Relaxed crystal structures

Sm2Pd5Cu5 (Pmmm), relaxed in r2SCAN:
{"group": "Pmmm", "cell": {"a": 4.31, "b": 5.046, "c": 9.006}, "sites": [["Sm", "1a", 0, 0, 0], ["Sm", "1g", 0, 0.5, 0.5], ["Pd", "1d", 0.5, 0, 0.5], ["Pd", "2q", 0, 0, 0.3221], ["Pd", "2r", 0, 0.5, 0.1653], ["Cu", "1f", 0.5, 0.5, 0], ["Cu", "4v", 0.5, 0.2499, 0.2429]]}

Sm2Pd5Cu5 (Cmmm), relaxed in r2SCAN:
{"group": "Cmmm", "cell": {"a": 5.415, "b": 8.99, "c": 8.096}, "sites": [["Sm", "4k", 0, 0, 0.2547], ["Cu", "8n", 0, 0.3401, 0.2465], ["Cu", "2b", 0.5, 0, 0], ["Pd", "4e", 0.25, 0.25, 0], ["Pd", "2c", 0.5, 0, 0.5], ["Pd", "4f", 0.25, 0.25, 0.5]]}

Pd4Cu5Si (P-1), relaxed in r2SCAN:
{"group": "P-1", "cell": {"a": 4.376, "b": 5.254, "c": 6.042, "alpha": 75.7, "beta": 74.57, "gamma": 80.79}, "sites": [["Pd", "2i", 0.178, 0.7811, 0.6224], ["Pd", "2i", 0.3667, 0.5967, 0.1968], ["Cu", "1a", 0, 0, 0], ["Cu", "2i", 0.2235, 0.2786, 0.6054], ["Cu", "2i", 0.4087, 0.0821, 0.2001], ["Si", "1c", 0, 0.5, 0]]}

LaPd2Cu (Pnma), relaxed in r2SCAN:
{"group": "Pnma", "cell": {"a": 7.5, "b": 7.203, "c": 5.54}, "sites": [["La", "4c", 0.0326, 0.25, 0.1285], ["Pd", "8d", 0.1743, 0.0497, 0.5984], ["Cu", "4c", 0.3841, 0.25, 0.8555]]}

LaPd2Cu (I4/mmm), relaxed in r2SCAN:
{"group": "I4/mmm", "cell": {"a": 4.275, "c": 8.14}, "sites": [["La", "2a", 0, 0, 0], ["Pd", "4d", 0, 0.5, 0.25], ["Cu", "2b", 0, 0, 0.5]]}

Ba2PdCu (Pmmn), relaxed in r2SCAN:
{"group": "Pmmn", "origin": 1, "cell": {"a": 4.528, "b": 4.612, "c": 12.137}, "sites": [["Ba", "2a", 0, 0, 0.8927], ["Ba", "2b", 0, 0.5, 0.6197], ["Pd", "2a", 0, 0, 0.1899], ["Cu", "2b", 0, 0.5, 0.3002]]}

Sm2Pd5Cu5 (Amm2), no spin, relaxed in r2SCAN:
{"group": "Amm2", "cell": {"a": 8.104, "b": 8.958, "c": 5.412}, "sites": [["Sm", "4c", 0.2526, 0, 0], ["Cu", "8f", 0.2471, 0.3405, 0], ["Cu", "2a", 0, 0, 0.5007], ["Pd", "4d", 0, 0.2496, 0.2494], ["Pd", "2b", 0.5, 0, 0.5472], ["Pd", "4e", 0.5, 0.2711, 0.7337]]}
